Relaxed structures from a DFT study of interstitial N at the 1/2⟨111⟩ screw dislocation in Fe (Im-3m)

They can include metastable forms and reference structures, such as a clean host or a free molecule. Learned potentials proposed many of the starting structures, and made any amorphous part.

The defect in the perfect supercell (Fe216N, net moment 482.5 μB), relaxed in RPBE with the first 24 atoms held:
217
Lattice="18.6945 0 -0.8262 10.5157 18.2137 0 0 0 7.4357" pbc="T T T"
Fe 10.516 10.119 0
Fe 14.021 12.142 0
Fe 17.526 14.166 0
Fe 9.347 8.095 0.826
Fe 23.368 12.142 0.826
Fe 19.863 14.166 0.826
Fe 8.179 10.119 1.652
Fe 18.695 16.19 1.652
Fe 10.516 10.119 2.479
Fe 14.021 12.142 2.479
Fe 17.526 14.166 2.479
Fe 9.347 8.095 3.305
Fe 23.368 12.142 3.305
Fe 19.863 14.166 3.305
Fe 8.179 10.119 4.131
Fe 18.695 16.19 4.131
Fe 10.516 10.119 4.957
Fe 14.021 12.142 4.957
Fe 17.526 14.166 4.957
Fe 9.347 8.095 5.783
Fe 23.368 12.142 5.783
Fe 19.863 14.166 5.783
Fe 8.179 10.119 6.61
Fe 18.695 16.19 6.61
Fe 17.392 1.791 -0.202
Fe 7.008 0 0
Fe 3.506 2.028 0.01
Fe 10.505 2.022 -0.008
Fe 7.019 4.05 0.009
Fe 14.027 4.041 -0.005
Fe 3.526 6.093 0.022
Fe 10.519 6.072 0.001
Fe 17.535 6.11 0.034
Fe 7.018 8.099 0.005
Fe 14.021 8.098 0.007
Fe 21.05 8.127 0.014
Fe 17.526 10.135 0.013
Fe 21.032 12.148 0.003
Fe 10.518 14.148 -0.014
Fe 24.529 14.153 -0.007
Fe 14.023 16.185 -0.006
Fe 21.024 16.186 -0.005
Fe 24.508 18.188 -0.026
Fe 2.328 0.001 0.82
Fe 9.34 -0.002 0.821
Fe 5.844 2.025 0.832
Fe 12.832 2.015 0.807
Fe 19.832 2.042 0.826
N 18.111 3.034 0.827
Fe 9.35 4.048 0.827
Fe 16.39 4.028 0.826
Fe 5.857 6.079 0.84
Fe 12.857 6.07 0.827
Fe 16.355 8.116 0.846
Fe 5.847 10.122 0.829
Fe 12.852 10.118 0.828
Fe 19.868 10.138 0.837
Fe 9.348 12.134 0.82
Fe 16.356 12.148 0.831
Fe 12.856 14.157 0.817
Fe 9.339 16.152 0.799
Fe 16.358 16.19 0.825
Fe 23.354 16.176 0.815
Fe 26.831 18.141 0.796
Fe 2.366 4.075 0.859
Fe 19.905 6.143 0.856
Fe 15.16 1.996 1.62
Fe 11.682 4.046 1.647
Fe 11.686 12.137 1.647
Fe 8.174 14.147 1.641
Fe 22.195 14.162 1.65
Fe 11.687 16.169 1.632
Fe 25.686 16.158 1.638
Fe 22.185 18.205 1.639
Fe 4.67 0.001 1.651
Fe 8.177 2.023 1.652
Fe 4.694 4.056 1.672
Fe 8.187 6.073 1.658
Fe 15.198 6.07 1.659
Fe 4.688 8.109 1.663
Fe 11.684 8.095 1.654
Fe 18.703 8.132 1.679
Fe 15.186 10.128 1.661
Fe 22.207 10.131 1.66
Fe 18.694 12.151 1.658
Fe 15.19 14.166 1.651
Fe 18.829 4.28 1.854
Fe 17.53 2.031 2.421
Fe 10.507 18.175 2.445
Fe 7.007 -0.001 2.477
Fe 3.5 2.03 2.484
Fe 10.507 2.021 2.47
Fe 7.021 4.05 2.487
Fe 14.021 4.043 2.469
Fe 3.534 6.097 2.505
Fe 10.518 6.072 2.479
Fe 17.52 6.139 2.53
Fe 7.018 8.099 2.484
Fe 14.019 8.099 2.485
Fe 21.048 8.123 2.499
Fe 17.524 10.137 2.493
Fe 7.009 12.136 2.476
Fe 21.032 12.148 2.482
Fe 10.516 14.15 2.465
Fe 24.529 14.153 2.473
Fe 14.021 16.186 2.472
Fe 21.024 16.186 2.473
Fe 24.516 18.192 2.457
Fe 9.34 -0.002 3.299
Fe 5.845 2.024 3.31
Fe 12.838 2.017 3.285
Fe 9.349 4.048 3.305
Fe 16.357 4.065 3.316
Fe 5.86 6.079 3.319
Fe 12.852 6.072 3.305
Fe 16.35 8.123 3.328
Fe 5.847 10.122 3.308
Fe 12.851 10.12 3.307
Fe 19.867 10.136 3.318
Fe 9.347 12.135 3.299
Fe 16.356 12.149 3.31
Fe 12.855 14.158 3.295
Fe 9.338 16.162 3.283
Fe 16.358 16.189 3.303
Fe 23.355 16.178 3.294
Fe 12.848 18.211 3.293
Fe 26.864 18.198 3.261
Fe 2.399 4.076 3.356
Fe 19.892 6.121 3.362
Fe 4.673 -0.002 4.129
Fe 1.185 2.031 4.143
Fe 8.177 2.023 4.13
Fe 15.17 2.011 4.091
Fe 11.679 4.046 4.124
Fe 8.187 6.073 4.136
Fe 15.186 6.084 4.143
Fe 4.687 8.107 4.144
Fe 11.684 8.096 4.132
Fe 15.186 10.128 4.141
Fe 22.206 10.129 4.138
Fe 11.685 12.136 4.126
Fe 18.694 12.15 4.137
Fe 8.175 14.149 4.12
Fe 15.19 14.166 4.129
Fe 22.195 14.163 4.128
Fe 11.685 16.173 4.11
Fe 25.693 16.169 4.111
Fe 22.184 18.206 4.117
Fe 4.702 4.054 4.154
Fe 18.708 4.07 4.215
Fe 18.697 8.124 4.16
Fe 10.504 2.021 4.948
Fe 17.513 2.001 4.874
Fe 14.009 4.044 4.946
Fe 10.517 14.149 4.942
Fe 14.023 16.184 4.949
Fe 10.514 18.191 4.917
Fe 24.512 18.196 4.929
Fe 7.008 -0.001 4.956
Fe 3.518 2.026 4.968
Fe 7.022 4.05 4.967
Fe 3.53 6.088 4.985
Fe 10.519 6.072 4.958
Fe 17.528 6.094 4.998
Fe 7.018 8.099 4.963
Fe 14.019 8.101 4.965
Fe 21.044 8.115 4.978
Fe 17.525 10.135 4.972
Fe 7.01 12.137 4.954
Fe 21.032 12.148 4.96
Fe 24.53 14.155 4.95
Fe 21.024 16.186 4.952
Fe 26.844 18.164 5.726
Fe 5.848 2.025 5.79
Fe 12.824 2.017 5.761
Fe 9.349 4.048 5.784
Fe 16.341 4.04 5.772
Fe 2.356 4.06 5.823
Fe 5.858 6.079 5.798
Fe 12.853 6.073 5.785
Fe 19.872 6.087 5.827
Fe 16.357 8.111 5.804
Fe 5.847 10.122 5.786
Fe 12.852 10.118 5.785
Fe 19.867 10.135 5.795
Fe 9.348 12.134 5.777
Fe 16.356 12.148 5.789
Fe 12.856 14.156 5.774
Fe 9.345 16.16 5.755
Fe 16.358 16.189 5.782
Fe 23.355 16.178 5.77
Fe 12.856 18.201 5.771
Fe 19.855 18.212 5.778
Fe 4.674 -0.001 6.609
Fe 1.17 2.006 6.598
Fe 8.177 2.024 6.61
Fe 15.128 1.995 6.559
Fe 11.681 4.047 6.604
Fe 4.689 4.054 6.629
Fe 8.187 6.073 6.615
Fe 15.194 6.074 6.621
Fe 4.687 8.107 6.62
Fe 11.684 8.096 6.611
Fe 18.704 8.123 6.632
Fe 15.187 10.127 6.619
Fe 22.207 10.131 6.615
Fe 11.686 12.135 6.604
Fe 18.695 12.15 6.615
Fe 8.175 14.149 6.596
Fe 15.191 14.165 6.608
Fe 22.195 14.163 6.606
Fe 11.692 16.162 6.586
Fe 25.689 16.162 6.59
Fe 22.182 18.206 6.595
Fe 18.691 4.04 6.668
Fe 7.01 12.137 7.432
Fe 10.522 18.145 7.384
